Relaxed point defects in GaGe2Sb (I-42d)

Each is one defect in a periodic cell, named by the atoms that it adds and removes. Nearby atoms may have rearranged, and its site needn't be the most stable one. Unless it was free, the lattice is the bulk crystal's, which may come from another functional.

One interstitial Ga atom (Ga33Ge64Sb32, charge +1), relaxed in r2SCAN+rVV10:
129
Lattice="11.7882 11.7882 0 -11.7882 11.7882 0 0 11.7882 11.8338" pbc="T T T"
Ga 0.001 0.041 0.013
Ga -5.863 5.893 0.004
Ga 0.005 5.903 -0.001
Ga 5.88 5.891 0.003
Sb -8.738 8.833 0.014
Sb -2.934 8.84 0
Sb 2.954 8.837 0.008
Sb 8.752 8.846 0.028
Ga 0.007 11.798 0
Ga 5.878 11.806 0.007
Sb -8.83 14.729 0.001
Sb -2.934 14.735 0.007
Sb 2.957 14.739 0.009
Sb 8.851 14.727 0.005
Ga 0.009 17.658 0.012
Ge -1.285 4.413 1.467
Ge -4.584 7.366 1.49
Ge 1.3 7.361 1.489
Ge -7.131 10.331 1.502
Ge -1.288 10.313 1.469
Ge 4.597 10.314 1.475
Ge -10.472 13.263 1.502
Ge -4.592 13.266 1.491
Ge 1.302 13.262 1.486
Ge 7.166 13.283 1.482
Ge -7.188 16.194 1.476
Ge -1.3 16.203 1.489
Ge 4.637 16.187 1.465
Ge -4.641 19.125 1.523
Ge 1.378 19.093 1.574
Ge -1.37 22.17 1.564
Ga 0.004 2.956 2.959
Sb -2.939 5.886 2.956
Ga -5.867 8.841 2.974
Ga 0.008 8.85 2.955
Ga 5.884 8.862 2.974
Sb -8.826 11.783 2.966
Sb -2.942 11.789 2.956
Sb 2.947 11.79 2.962
Sb 8.767 11.864 3.025
Ga -5.887 14.743 2.967
Ga 0.018 14.746 2.961
Ga 5.902 14.744 2.976
Sb 3.043 17.615 3.036
Sb -8.841 17.673 2.959
Sb -2.95 17.681 2.969
Ga 0.005 20.642 3.003
Ge -1.466 7.541 4.43
Ge -4.414 10.143 4.441
Ge 1.477 10.134 4.433
Ge -7.36 13.439 4.446
Ge 4.427 13.431 4.444
Ge -1.474 13.451 4.43
Ge -10.305 16.015 4.435
Ge -4.418 16.024 4.446
Ge 7.38 16.029 4.443
Ge -7.366 19.321 4.439
Ge 1.486 16.006 4.46
Ge -1.473 19.318 4.455
Ge 4.456 19.329 4.465
Ge -4.429 21.913 4.461
Ge 1.493 21.929 4.454
Ge -1.463 25.251 4.464
Ga -2.947 8.846 5.899
Ga 2.955 8.856 5.903
Sb 0.006 11.798 5.901
Ga -8.836 14.743 5.922
Ga -2.943 14.744 5.923
Ga 2.963 14.736 5.931
Ga 8.842 14.753 5.932
Sb -11.781 17.669 5.906
Sb -5.888 17.679 5.925
Sb 0.017 17.672 5.924
Sb 5.91 17.675 5.931
Ga -2.939 20.642 5.927
Ga 2.958 20.631 5.924
Sb -5.888 23.574 5.934
Sb 0.005 23.575 5.924
Sb 5.901 23.575 5.926
Ge -1.677 10.342 7.364
Ge -4.24 13.262 7.391
Ge 1.645 13.261 7.38
Ge -7.538 16.202 7.408
Ge -1.642 16.202 7.406
Ge 4.25 16.205 7.414
Ge -10.111 19.128 7.354
Ge -4.229 19.145 7.385
Ge 1.661 19.149 7.391
Ge 7.548 19.162 7.382
Ge -7.53 22.082 7.4
Ge -1.644 22.101 7.413
Ge 4.24 22.104 7.404
Ge -4.235 25.047 7.395
Ge 1.658 25.046 7.389
Ge -1.633 27.99 7.407
Sb -0.001 8.842 8.778
Ga 3.003 11.839 8.829
Ga 8.791 17.652 8.828
Ga -2.95 11.799 8.878
Sb 0.005 14.731 8.881
Ga -8.827 17.691 8.873
Ga -2.931 17.688 8.876
Ga 2.954 17.69 8.88
Sb -5.876 20.626 8.873
Sb 0.007 20.625 8.878
Sb 5.883 20.627 8.874
Ga -2.936 23.588 8.88
Ga 2.949 23.584 8.879
Sb -5.887 26.522 8.882
Sb 0.008 26.521 8.883
Sb 5.896 26.519 8.883
Ge -1.474 13.076 10.348
Ge -4.403 16.376 10.35
Ge -7.325 18.947 10.339
Ge -10.254 22.321 10.316
Ge 7.336 22.298 10.341
Ge 1.49 28.175 10.349
Ge -1.527 30.736 10.316
Ge 1.48 16.382 10.358
Ge -1.465 18.972 10.354
Ge 4.422 18.972 10.359
Ge -4.408 22.279 10.356
Ge 1.479 22.276 10.358
Ge -7.349 24.871 10.361
Ge -1.466 24.87 10.359
Ge 4.417 24.872 10.354
Ge -4.423 28.168 10.369
Ga -5.872 23.592 11.832
Ga 0.007 32.394 11.816
